Relaxed structures from a DFT study of gaseous Ge(allyl)Me3; name: (allyl)trimethylgermane

They can include metastable forms and fragments. An ion may have rearranged or come apart. Learned potentials proposed many of the starting structures.

The neutral form of Ge(allyl)Me3 (6 C, 1 Ge and 14 H atoms, singlet), relaxed in ωB97X-D3(BJ):
21
pbc="F F F"
Ge 0.286 0.604 -0.307
C -0.005 -1.313 -0.654
C -0.249 -2.048 0.628
C -1.444 -2.416 1.101
H -0.865 -1.408 -1.337
H 0.883 -1.707 -1.173
H 0.639 -2.254 1.24
H -2.364 -2.233 0.533
H -1.545 -2.916 2.069
C 1.71 0.806 1.014
H 1.914 1.872 1.203
H 1.424 0.337 1.967
H 2.641 0.336 0.662
C -1.375 1.357 0.384
H -1.237 2.407 0.681
H -1.711 0.786 1.263
H -2.169 1.315 -0.378
C 0.791 1.486 -1.975
H 0.942 2.565 -1.814
H 0.006 1.359 -2.736
H 1.728 1.064 -2.371

The cation of Ge(allyl)Me3 (6 C, 1 Ge and 14 H atoms, charge +1, doublet), relaxed in ωB97X-D3(BJ):
21
pbc="F F F"
Ge 0.286 0.738 -0.195
C 0.051 -1.411 -0.782
C -0.154 -1.955 0.496
C -1.414 -2.155 1.055
H -0.803 -1.308 -1.463
H 1.037 -1.519 -1.249
H 0.727 -2.223 1.092
H -2.323 -1.885 0.507
H -1.527 -2.607 2.045
C 1.71 0.728 1.102
H 2.041 1.768 1.254
H 1.376 0.329 2.069
H 2.574 0.15 0.742
C -1.46 1.246 0.443
H -1.478 2.343 0.542
H -1.675 0.811 1.429
H -2.247 0.961 -0.269
C 0.751 1.385 -1.952
H 0.876 2.478 -1.88
H -0.045 1.177 -2.681
H 1.697 0.951 -2.302

The neutral form of Ge(allyl)Me2 (5 C, 1 Ge and 11 H atoms, doublet), relaxed in ωB97X-D3(BJ):
17
pbc="F F F"
Ge -0.798 -1.067 0.366
C 1.764 1.109 -1.125
C 1.612 0.364 -0.024
C 1.155 -1.061 0.006
H 2.06 2.161 -1.065
H 1.604 0.69 -2.125
H 1.782 0.834 0.954
H 1.324 -1.562 -0.959
H 1.667 -1.636 0.793
C -1.156 0.019 1.963
H -0.578 -0.342 2.827
H -0.873 1.066 1.762
H -2.225 -0.007 2.221
C -1.707 -0.266 -1.176
H -2.783 -0.152 -0.978
H -1.274 0.73 -1.364
H -1.577 -0.881 -2.078

The cation of Ge(allyl)Me2 (5 C, 1 Ge and 11 H atoms, charge +1, singlet), relaxed in ωB97X-D3(BJ):
17
pbc="F F F"
Ge -0.467 -0.317 0.178
C 1.435 1.014 -0.868
C 1.731 0.069 0.067
C 1.178 -1.326 0.008
H 1.711 2.061 -0.715
H 1.03 0.745 -1.851
H 2.19 0.394 1.008
H 1.256 -1.816 -0.97
H 1.486 -1.974 0.834
C -1.005 0.344 1.895
H -0.189 0.26 2.625
H -1.332 1.391 1.816
H -1.858 -0.259 2.243
C -1.611 -0.159 -1.355
H -2.495 -0.789 -1.163
H -1.947 0.879 -1.486
H -1.113 -0.517 -2.265

The anion of Ge(allyl)Me2 (5 C, 1 Ge and 11 H atoms, charge -1, singlet), relaxed in ωB97X-D3(BJ):
17
pbc="F F F"
Ge -0.933 -1.12 0.879
C 1.804 0.658 -1.269
C 1.521 0.371 0.018
C 1.124 -0.93 0.587
H 1.811 -0.123 -2.038
H 2.003 1.685 -1.595
H 1.514 1.214 0.725
H 1.41 -1.773 -0.065
H 1.57 -1.087 1.583
C -1.312 0.78 1.519
H -0.789 0.99 2.47
H -1.018 1.549 0.781
H -2.395 0.885 1.71
C -1.488 -0.814 -1.049
H -2.58 -0.65 -1.092
H -0.985 0.065 -1.494
H -1.259 -1.699 -1.67
